Relaxed structures from a DFT study of a neutral N atom on Si's site in clean Si(001)-2×1

They can include metastable forms and reference structures, such as a clean host or a free molecule. Learned potentials proposed many of the starting structures, and made any amorphous part.

A slab (H32NSi223, net moment 1 μB), relaxed in r2SCAN+rVV10 with the first 64 atoms held:
256
Lattice="15.3748 0 0 0 15.3748 0 0 0 32.5" pbc="T T F"
H 1.133 1.922 6
H 2.711 1.922 6
H 4.977 1.922 6
H 6.554 1.922 6
H 8.82 1.922 6
H 10.398 1.922 6
H 12.664 1.922 6
H 14.242 1.922 6
H 1.133 5.766 6
H 2.711 5.766 6
H 4.977 5.766 6
H 6.554 5.766 6
H 8.82 5.766 6
H 10.398 5.766 6
H 12.664 5.766 6
H 14.242 5.766 6
H 1.133 9.609 6
H 2.711 9.609 6
H 4.977 9.609 6
H 6.554 9.609 6
H 8.82 9.609 6
H 10.398 9.609 6
H 12.664 9.609 6
H 14.242 9.609 6
H 1.133 13.453 6
H 2.711 13.453 6
H 4.977 13.453 6
H 6.554 13.453 6
H 8.82 13.453 6
H 10.398 13.453 6
H 12.664 13.453 6
H 14.242 13.453 6
Si 0 1.922 6.968
Si 3.844 1.922 6.968
Si 7.687 1.922 6.968
Si 11.531 1.922 6.968
Si 0 5.766 6.968
Si 3.844 5.766 6.968
Si 7.687 5.766 6.968
Si 11.531 5.766 6.968
Si 0 9.609 6.968
Si 3.844 9.609 6.968
Si 7.687 9.609 6.968
Si 11.531 9.609 6.968
Si 0 13.453 6.968
Si 3.844 13.453 6.968
Si 7.687 13.453 6.968
Si 11.531 13.453 6.968
Si 0 0 8.327
Si 3.844 0 8.327
Si 7.687 0 8.327
Si 11.531 0 8.327
Si 0 3.844 8.327
Si 3.844 3.844 8.327
Si 7.687 3.844 8.327
Si 11.531 3.844 8.327
Si 0 7.687 8.327
Si 3.844 7.687 8.327
Si 7.687 7.687 8.327
Si 11.531 7.687 8.327
Si 0 11.531 8.327
Si 3.844 11.531 8.327
Si 7.687 11.531 8.327
Si 11.531 11.531 8.327
Si 1.922 0 9.694
Si 5.765 0 9.687
Si 9.61 0 9.681
Si 13.454 0 9.687
Si 1.922 3.845 9.683
Si 5.765 3.844 9.686
Si 9.609 3.843 9.679
Si 13.453 3.844 9.686
Si 1.922 7.687 9.683
Si 5.766 7.687 9.686
Si 9.609 7.687 9.678
Si 13.453 7.687 9.686
Si 1.922 11.53 9.683
Si 5.765 11.531 9.686
Si 9.609 11.531 9.679
Si 13.453 11.531 9.686
Si 1.922 1.931 11.05
Si 5.764 1.923 11.046
Si 9.609 1.924 11.035
Si 13.454 1.923 11.046
Si 1.922 5.766 11.04
Si 5.766 5.766 11.046
Si 9.609 5.766 11.031
Si 13.452 5.766 11.046
Si 1.922 9.609 11.04
Si 5.766 9.609 11.046
Si 9.609 9.609 11.031
Si 13.452 9.608 11.046
Si 1.922 13.444 11.05
Si 5.764 13.452 11.046
Si 9.609 13.451 11.035
Si 13.454 13.452 11.047
Si -0.001 1.932 12.411
Si 3.845 1.932 12.412
Si 7.693 1.922 12.396
Si 11.525 1.923 12.397
Si 0.004 5.767 12.401
Si 3.841 5.767 12.402
Si 7.696 5.766 12.395
Si 11.522 5.766 12.396
Si 0.004 9.607 12.401
Si 3.841 9.608 12.402
Si 7.696 9.608 12.395
Si 11.522 9.609 12.395
Si -0.001 13.443 12.411
Si 3.845 13.443 12.411
Si 7.693 13.452 12.396
Si 11.525 13.452 12.397
Si 0.007 0 13.755
Si 3.832 0 13.756
Si 7.695 0 13.752
Si 11.515 0 13.751
Si 7.702 3.845 13.753
Si 11.524 3.846 13.755
Si 3.852 3.859 13.777
Si 15.373 3.859 13.776
Si 0.002 7.687 13.761
Si 3.835 7.688 13.761
Si 7.697 7.687 13.753
Si 11.512 7.688 13.752
Si 3.852 11.517 13.777
Si 7.702 11.529 13.753
Si 11.524 11.529 13.755
Si 15.373 11.515 13.776
Si 1.919 0 15.134
Si 5.764 0 15.088
Si 9.605 0 15.133
Si 13.446 0 15.083
Si 1.925 3.847 15.136
Si 9.612 3.833 15.128
Si 5.796 3.868 15.121
Si 13.433 3.87 15.121
Si 1.918 7.687 15.133
Si 5.772 7.687 15.097
Si 9.604 7.688 15.137
Si 13.437 7.687 15.094
Si 1.925 11.527 15.136
Si 5.795 11.507 15.12
Si 9.613 11.541 15.128
Si 13.433 11.505 15.121
Si 5.773 1.925 16.436
Si 13.45 1.924 16.431
Si 5.773 13.45 16.435
Si 13.45 13.451 16.43
Si 1.922 1.924 16.498
Si 9.609 1.919 16.502
Si 1.921 5.768 16.499
Si 5.804 5.801 16.485
Si 9.607 5.754 16.49
Si 13.413 5.805 16.485
Si 1.92 9.606 16.499
Si 5.804 9.574 16.485
Si 9.607 9.621 16.49
Si 13.413 9.57 16.485
Si 1.922 13.451 16.498
Si 9.609 13.456 16.502
Si 3.881 1.925 17.816
Si 7.655 1.918 17.828
Si 11.568 1.918 17.82
Si 15.338 1.922 17.817
Si 3.882 5.765 17.82
Si 15.334 5.768 17.821
Si 3.882 9.609 17.82
Si 15.334 9.607 17.821
Si 3.881 13.449 17.816
Si 7.655 13.457 17.828
Si 11.568 13.456 17.819
Si 15.338 13.453 17.817
Si 7.719 5.793 17.893
Si 11.496 5.794 17.89
Si 7.718 9.582 17.893
Si 11.496 9.58 17.89
Si 3.924 0 19.163
Si 7.67 0 19.185
Si 11.615 -0.001 19.175
Si 15.346 0 19.172
Si 3.875 3.844 19.177
Si 7.622 3.838 19.188
Si 11.556 3.836 19.179
Si 15.292 3.844 19.171
Si 3.955 7.687 19.158
Si 15.299 7.687 19.165
Si 3.875 11.53 19.177
Si 7.622 11.537 19.188
Si 11.557 11.539 19.179
Si 15.292 11.531 19.171
Si 7.936 7.688 19.335
Si 11.306 7.687 19.341
Si 1.956 0 20.407
Si 9.654 -0.001 20.42
Si 1.889 3.845 20.413
Si 9.588 3.934 20.429
Si 1.949 7.687 20.412
N 9.61 7.687 20.368
Si 9.588 11.441 20.428
Si 1.889 11.53 20.413
Si 5.789 0 20.629
Si 13.49 0 20.639
Si 5.735 3.847 20.642
Si 13.424 3.849 20.639
Si 5.873 7.688 20.62
Si 13.389 7.688 20.627
Si 5.735 11.528 20.642
Si 13.424 11.527 20.638
Si 9.626 6.059 21.518
Si 9.627 9.316 21.517
Si 1.92 1.92 21.741
Si 9.62 1.959 21.734
Si 1.917 5.768 21.744
Si 1.917 9.607 21.743
Si 9.621 13.414 21.736
Si 1.92 13.455 21.742
Si 5.749 1.916 22.03
Si 13.453 1.924 22.034
Si 5.733 5.79 22.014
Si 13.456 5.782 22.02
Si 5.734 9.585 22.014
Si 13.456 9.594 22.019
Si 5.749 13.458 22.031
Si 13.453 13.451 22.034
Si 7.817 5.782 23.117
Si 11.385 5.996 23.135
Si 11.384 9.381 23.135
Si 7.819 9.591 23.116
Si 7.788 1.997 23.232
Si 7.788 13.375 23.233
Si 3.729 1.813 23.284
Si 11.427 1.829 23.267
Si 0.106 2.027 23.278
Si 0.099 5.667 23.28
Si 3.725 5.886 23.29
Si 3.725 9.491 23.289
Si 0.1 9.706 23.28
Si 0.105 13.345 23.279
Si 11.428 13.547 23.268
Si 3.73 13.564 23.284
Si 10.572 3.92 23.807
Si 10.572 11.457 23.809
Si 0.986 -0.001 24.019
Si 8.673 -0.001 24.022
Si 2.854 3.847 24.012
Si 0.987 7.686 24.026
Si 8.753 7.686 24.01
Si 2.854 11.53 24.012
Si 8.373 3.938 24.45
Si 8.373 11.435 24.452
Si 3.208 0.001 24.743
Si 10.9 0.001 24.73
Si 0.63 3.846 24.727
Si 0.63 11.526 24.727
Si 3.208 7.689 24.761
Si 10.985 7.688 24.776

A slab (H32NSi223, net moment 1 μB), relaxed in r2SCAN+rVV10 with the first 64 atoms held:
256
Lattice="15.3748 0 0 0 15.3748 0 0 0 32.5" pbc="T T F"
H 1.133 1.922 6
H 2.711 1.922 6
H 4.977 1.922 6
H 6.554 1.922 6
H 8.82 1.922 6
H 10.398 1.922 6
H 12.664 1.922 6
H 14.242 1.922 6
H 1.133 5.766 6
H 2.711 5.766 6
H 4.977 5.766 6
H 6.554 5.766 6
H 8.82 5.766 6
H 10.398 5.766 6
H 12.664 5.766 6
H 14.242 5.766 6
H 1.133 9.609 6
H 2.711 9.609 6
H 4.977 9.609 6
H 6.554 9.609 6
H 8.82 9.609 6
H 10.398 9.609 6
H 12.664 9.609 6
H 14.242 9.609 6
H 1.133 13.453 6
H 2.711 13.453 6
H 4.977 13.453 6
H 6.554 13.453 6
H 8.82 13.453 6
H 10.398 13.453 6
H 12.664 13.453 6
H 14.242 13.453 6
Si 0 1.922 6.968
Si 3.844 1.922 6.968
Si 7.687 1.922 6.968
Si 11.531 1.922 6.968
Si 0 5.766 6.968
Si 3.844 5.766 6.968
Si 7.687 5.766 6.968
Si 11.531 5.766 6.968
Si 0 9.609 6.968
Si 3.844 9.609 6.968
Si 7.687 9.609 6.968
Si 11.531 9.609 6.968
Si 0 13.453 6.968
Si 3.844 13.453 6.968
Si 7.687 13.453 6.968
Si 11.531 13.453 6.968
Si 0 0 8.327
Si 3.844 0 8.327
Si 7.687 0 8.327
Si 11.531 0 8.327
Si 0 3.844 8.327
Si 3.844 3.844 8.327
Si 7.687 3.844 8.327
Si 11.531 3.844 8.327
Si 0 7.687 8.327
Si 3.844 7.687 8.327
Si 7.687 7.687 8.327
Si 11.531 7.687 8.327
Si 0 11.531 8.327
Si 3.844 11.531 8.327
Si 7.687 11.531 8.327
Si 11.531 11.531 8.327
Si 1.922 0 9.694
Si 5.764 0 9.687
Si 9.609 0 9.681
Si 13.454 0 9.687
Si 1.922 3.845 9.683
Si 5.766 3.844 9.686
Si 9.61 3.843 9.679
Si 13.453 3.844 9.686
Si 1.921 7.687 9.683
Si 5.766 7.687 9.686
Si 9.609 7.687 9.678
Si 13.453 7.687 9.686
Si 1.922 11.53 9.683
Si 5.766 11.531 9.686
Si 9.61 11.531 9.679
Si 13.453 11.531 9.686
Si 1.922 1.931 11.05
Si 5.764 1.923 11.047
Si 9.609 1.924 11.035
Si 13.454 1.923 11.046
Si 1.921 5.766 11.04
Si 5.766 5.766 11.046
Si 9.609 5.766 11.031
Si 13.453 5.766 11.046
Si 1.921 9.609 11.04
Si 5.766 9.608 11.046
Si 9.609 9.609 11.031
Si 13.453 9.609 11.046
Si 1.922 13.444 11.05
Si 5.764 13.452 11.047
Si 9.609 13.451 11.035
Si 13.454 13.452 11.046
Si -0.001 1.931 12.411
Si 3.844 1.932 12.411
Si 7.693 1.923 12.397
Si 11.526 1.923 12.396
Si 0.003 5.766 12.402
Si 3.84 5.768 12.401
Si 7.696 5.765 12.395
Si 11.523 5.766 12.395
Si 0.003 9.608 12.402
Si 3.84 9.608 12.401
Si 7.697 9.609 12.396
Si 11.522 9.609 12.395
Si -0.001 13.443 12.411
Si 3.844 13.443 12.411
Si 7.693 13.451 12.397
Si 11.526 13.453 12.396
Si 0.012 0 13.756
Si 3.837 0 13.755
Si 7.703 0 13.751
Si 11.523 0 13.752
Si 7.695 3.846 13.755
Si 11.517 3.846 13.753
Si 3.845 3.86 13.776
Si 15.366 3.858 13.777
Si 0.009 7.687 13.761
Si 3.841 7.688 13.761
Si 7.707 7.687 13.752
Si 11.521 7.688 13.753
Si 3.845 11.516 13.776
Si 7.695 11.529 13.755
Si 11.517 11.53 13.753
Si 15.366 11.516 13.777
Si 1.925 0 15.134
Si 5.772 0 15.083
Si 9.614 0 15.133
Si 13.454 0 15.088
Si 1.918 3.847 15.136
Si 9.606 3.834 15.128
Si 5.785 3.87 15.121
Si 13.423 3.867 15.121
Si 1.925 7.687 15.133
Si 5.782 7.687 15.093
Si 9.615 7.687 15.137
Si 13.447 7.687 15.097
Si 1.918 11.528 15.136
Si 5.785 11.505 15.121
Si 9.606 11.541 15.128
Si 13.423 11.507 15.121
Si 5.768 1.924 16.43
Si 13.446 1.925 16.436
Si 5.769 13.451 16.431
Si 13.446 13.45 16.436
Si 1.921 1.924 16.498
Si 9.61 1.919 16.502
Si 1.922 5.768 16.499
Si 5.805 5.805 16.485
Si 9.612 5.754 16.49
Si 13.414 5.801 16.485
Si 1.922 9.606 16.499
Si 5.805 9.569 16.485
Si 9.612 9.621 16.49
Si 13.414 9.574 16.485
Si 1.921 13.451 16.498
Si 9.61 13.456 16.502
Si 3.88 1.922 17.816
Si 7.651 1.919 17.819
Si 11.564 1.917 17.829
Si 15.337 1.925 17.817
Si 3.884 5.768 17.82
Si 15.336 5.765 17.82
Si 3.884 9.606 17.82
Si 15.336 9.61 17.82
Si 3.88 13.452 17.816
Si 7.651 13.457 17.82
Si 11.564 13.457 17.829
Si 15.337 13.45 17.817
Si 7.723 5.795 17.889
Si 11.501 5.792 17.893
Si 7.722 9.581 17.889
Si 11.5 9.582 17.893
Si 3.872 0 19.171
Si 7.605 0.001 19.175
Si 11.55 0 19.187
Si 15.294 0 19.164
Si 3.925 3.844 19.17
Si 7.663 3.836 19.178
Si 11.598 3.837 19.189
Si 15.342 3.844 19.177
Si 3.918 7.687 19.165
Si 15.263 7.688 19.158
Si 3.925 11.53 19.17
Si 7.663 11.539 19.179
Si 11.598 11.537 19.189
Si 15.342 11.531 19.177
Si 7.913 7.688 19.34
Si 11.283 7.687 19.335
Si 1.888 0 20.407
Si 9.564 0.001 20.422
Si 1.954 3.845 20.413
Si 9.631 3.934 20.428
Si 1.894 7.688 20.411
N 9.609 7.688 20.367
Si 9.632 11.441 20.428
Si 1.954 11.53 20.413
Si 5.729 0 20.637
Si 13.429 0 20.632
Si 5.794 3.849 20.637
Si 13.483 3.846 20.644
Si 5.829 7.687 20.626
Si 13.345 7.687 20.621
Si 5.794 11.525 20.637
Si 13.483 11.529 20.644
Si 9.591 6.058 21.516
Si 9.591 9.316 21.517
Si 1.926 1.92 21.742
Si 9.597 1.961 21.738
Si 1.925 5.768 21.743
Si 1.926 9.607 21.744
Si 9.597 13.414 21.737
Si 1.926 13.455 21.741
Si 5.764 1.924 22.031
Si 13.47 1.916 22.035
Si 5.762 5.782 22.018
Si 13.483 5.789 22.015
Si 5.761 9.593 22.018
Si 13.484 9.585 22.015
Si 5.765 13.45 22.03
Si 13.469 13.459 22.034
Si 11.399 5.782 23.116
Si 7.833 5.994 23.134
Si 7.834 9.38 23.133
Si 11.4 9.594 23.117
Si 11.429 1.999 23.235
Si 11.429 13.378 23.234
Si 0.117 1.809 23.285
Si 7.787 1.829 23.268
Si 3.74 2.03 23.279
Si 3.743 5.67 23.279
Si 0.118 5.883 23.289
Si 0.118 9.489 23.29
Si 3.744 9.707 23.28
Si 3.739 13.347 23.278
Si 7.788 13.545 23.267
Si 0.117 13.563 23.284
Si 8.643 3.918 23.811
Si 8.645 11.456 23.809
Si 2.865 0.001 24.022
Si 10.536 0.001 24.018
Si 0.991 3.845 24.011
Si 2.856 7.689 24.025
Si 10.464 7.689 24.008
Si 0.991 11.528 24.011
Si 10.843 3.94 24.453
Si 10.844 11.437 24.453
Si 0.642 -0.001 24.745
Si 8.309 -0.001 24.73
Si 3.214 3.849 24.727
Si 3.215 11.528 24.727
Si 0.635 7.686 24.761
Si 8.232 7.687 24.774

A slab (H32NSi223, net moment 1 μB), relaxed in r2SCAN+rVV10 with the first 64 atoms held:
256
Lattice="15.3748 0 0 0 15.3748 0 0 0 32.5" pbc="T T F"
H 1.133 1.922 6
H 2.711 1.922 6
H 4.977 1.922 6
H 6.554 1.922 6
H 8.82 1.922 6
H 10.398 1.922 6
H 12.664 1.922 6
H 14.242 1.922 6
H 1.133 5.766 6
H 2.711 5.766 6
H 4.977 5.766 6
H 6.554 5.766 6
H 8.82 5.766 6
H 10.398 5.766 6
H 12.664 5.766 6
H 14.242 5.766 6
H 1.133 9.609 6
H 2.711 9.609 6
H 4.977 9.609 6
H 6.554 9.609 6
H 8.82 9.609 6
H 10.398 9.609 6
H 12.664 9.609 6
H 14.242 9.609 6
H 1.133 13.453 6
H 2.711 13.453 6
H 4.977 13.453 6
H 6.554 13.453 6
H 8.82 13.453 6
H 10.398 13.453 6
H 12.664 13.453 6
H 14.242 13.453 6
Si 0 1.922 6.968
Si 3.844 1.922 6.968
Si 7.687 1.922 6.968
Si 11.531 1.922 6.968
Si 0 5.766 6.968
Si 3.844 5.766 6.968
Si 7.687 5.766 6.968
Si 11.531 5.766 6.968
Si 0 9.609 6.968
Si 3.844 9.609 6.968
Si 7.687 9.609 6.968
Si 11.531 9.609 6.968
Si 0 13.453 6.968
Si 3.844 13.453 6.968
Si 7.687 13.453 6.968
Si 11.531 13.453 6.968
Si 0 0 8.327
Si 3.844 0 8.327
Si 7.687 0 8.327
Si 11.531 0 8.327
Si 0 3.844 8.327
Si 3.844 3.844 8.327
Si 7.687 3.844 8.327
Si 11.531 3.844 8.327
Si 0 7.687 8.327
Si 3.844 7.687 8.327
Si 7.687 7.687 8.327
Si 11.531 7.687 8.327
Si 0 11.531 8.327
Si 3.844 11.531 8.327
Si 7.687 11.531 8.327
Si 11.531 11.531 8.327
Si 5.764 -0.001 9.687
Si 13.455 -0.001 9.687
Si 1.922 3.846 9.684
Si 5.765 3.845 9.687
Si 9.609 3.844 9.679
Si 13.453 3.845 9.687
Si 1.922 7.691 9.682
Si 5.765 7.689 9.686
Si 9.61 7.689 9.678
Si 13.453 7.689 9.686
Si 1.922 11.529 9.682
Si 5.765 11.53 9.686
Si 9.609 11.531 9.679
Si 13.453 11.53 9.686
Si 1.922 15.369 9.691
Si 9.61 15.373 9.68
Si 1.922 1.925 11.041
Si 5.762 1.921 11.046
Si 9.609 1.922 11.032
Si 13.456 1.921 11.046
Si 1.922 5.772 11.04
Si 5.765 5.769 11.046
Si 9.609 5.768 11.032
Si 13.453 5.769 11.046
Si 1.922 9.611 11.042
Si 5.766 9.61 11.048
Si 9.609 9.61 11.033
Si 13.453 9.61 11.048
Si 9.609 13.45 11.036
Si 5.763 13.451 11.047
Si 13.455 13.451 11.047
Si 1.922 13.439 11.052
Si 0.006 1.926 12.406
Si 3.838 1.926 12.406
Si 7.693 1.919 12.393
Si 11.526 1.92 12.393
Si 0.005 5.775 12.402
Si 3.839 5.775 12.403
Si 7.695 5.77 12.395
Si 11.523 5.77 12.395
Si 0.004 9.61 12.404
Si 3.84 9.612 12.405
Si 7.696 9.609 12.398
Si 11.522 9.61 12.398
Si 0 13.437 12.414
Si 3.844 13.438 12.414
Si 11.527 13.45 12.397
Si 7.692 13.45 12.396
Si 7.7 3.844 13.744
Si 11.525 3.845 13.746
Si 0.009 3.857 13.761
Si 3.839 3.857 13.762
Si 0.001 7.695 13.769
Si 3.835 7.696 13.768
Si 7.698 7.69 13.758
Si 11.511 7.69 13.757
Si 3.855 11.516 13.788
Si 7.702 11.53 13.756
Si 11.525 11.53 13.759
Si 15.37 11.513 13.787
Si 0.011 15.37 13.754
Si 3.83 15.37 13.755
Si 7.696 15.372 13.752
Si 11.516 15.373 13.751
Si 1.92 -0.001 15.138
Si 9.612 3.836 15.115
Si 1.924 3.858 15.138
Si 5.779 3.862 15.091
Si 13.447 3.862 15.094
Si 1.918 7.696 15.142
Si 5.773 7.696 15.103
Si 9.604 7.687 15.143
Si 13.435 7.695 15.102
Si 1.925 11.528 15.146
Si 5.801 11.502 15.133
Si 9.613 11.543 15.13
Si 13.429 11.497 15.135
Si 5.763 15.37 15.085
Si 9.605 15.372 15.133
Si 13.45 15.369 15.079
Si 5.76 1.929 16.414
Si 13.463 1.924 16.411
Si 5.778 13.451 16.442
Si 13.45 13.45 16.436
Si 1.922 1.93 16.493
Si 9.61 1.922 16.49
Si 9.606 5.746 16.487
Si 1.919 5.78 16.512
Si 5.782 5.784 16.453
Si 13.431 5.787 16.455
Si 1.919 9.612 16.516
Si 5.824 9.576 16.513
Si 9.608 9.628 16.494
Si 13.392 9.569 16.516
Si 1.923 13.452 16.511
Si 9.612 13.454 16.509
Si 3.88 1.939 17.811
Si 7.641 1.928 17.797
Si 11.582 1.918 17.792
Si 15.341 1.93 17.811
Si 3.887 5.778 17.825
Si 7.678 5.78 17.844
Si 11.531 5.777 17.846
Si 15.326 5.78 17.826
Si 3.889 9.614 17.833
Si 15.326 9.61 17.837
Si 11.57 13.446 17.832
Si 3.888 13.454 17.827
Si 7.66 13.452 17.841
Si 15.334 13.454 17.828
Si 7.746 9.56 17.927
Si 11.467 9.555 17.93
Si 3.921 0.016 19.159
Si 7.656 0.027 19.166
Si 11.628 0.014 19.158
Si 15.347 0.011 19.17
Si 7.615 3.839 19.163
Si 11.565 3.828 19.154
Si 3.879 3.855 19.179
Si 15.294 3.85 19.168
Si 3.977 7.699 19.177
Si 15.27 7.696 19.189
Si 3.884 11.536 19.193
Si 7.626 11.532 19.217
Si 11.56 11.533 19.21
Si 15.284 11.534 19.19
Si 8.002 7.617 19.311
Si 11.228 7.613 19.322
N 9.61 7.361 20.127
Si 1.956 0.009 20.406
Si 9.652 0.175 20.369
Si 1.889 3.855 20.412
Si 9.59 3.944 20.392
Si 1.948 7.686 20.404
Si 1.89 11.537 20.419
Si 9.591 11.723 20.446
Si 5.786 0.036 20.623
Si 13.492 0.023 20.638
Si 5.744 3.87 20.639
Si 13.423 3.861 20.627
Si 5.927 7.696 20.62
Si 13.325 7.693 20.632
Si 5.747 11.544 20.671
Si 13.419 11.54 20.677
Si 9.608 6.063 21.394
Si 1.921 1.929 21.738
Si 1.916 9.606 21.734
Si 1.924 13.465 21.744
Si 9.65 13.674 21.703
Si 9.626 2.057 21.751
Si 1.918 5.775 21.752
Si 5.751 1.945 22.036
Si 13.455 1.946 22.035
Si 5.759 5.808 22.022
Si 13.442 5.787 22.016
Si 5.745 9.599 22.042
Si 5.739 13.499 22.024
Si 13.459 13.487 22.045
Si 13.435 9.599 22.057
Si 9.639 10.3 22.268
Si 7.882 5.85 23.043
Si 11.334 6.005 23.054
Si 7.801 13.533 23.189
Si 11.417 13.632 23.245
Si 3.727 1.836 23.283
Si 11.44 1.871 23.298
Si 0.109 2.04 23.281
Si 7.783 2.079 23.259
Si 0.087 5.673 23.282
Si 3.741 5.902 23.29
Si 3.716 9.495 23.282
Si 0.106 9.704 23.271
Si 0.112 13.363 23.287
Si 3.728 13.588 23.298
Si 11.496 9.401 23.419
Si 7.696 9.542 23.387
Si 10.528 3.941 23.809
Si 0.992 0.016 24.027
Si 8.746 0.115 24.035
Si 2.855 3.872 24.014
Si 0.987 7.685 24.028
Si 2.859 11.542 24.007
Si 10.828 11.521 24.13
Si 8.534 11.541 24.202
Si 8.636 7.652 24.314
Si 8.338 4.023 24.477
Si 0.631 3.859 24.73
Si 0.636 11.529 24.716
Si 3.214 0.028 24.755
Si 10.959 0.056 24.778
Si 10.969 7.579 24.821
Si 3.21 7.698 24.764
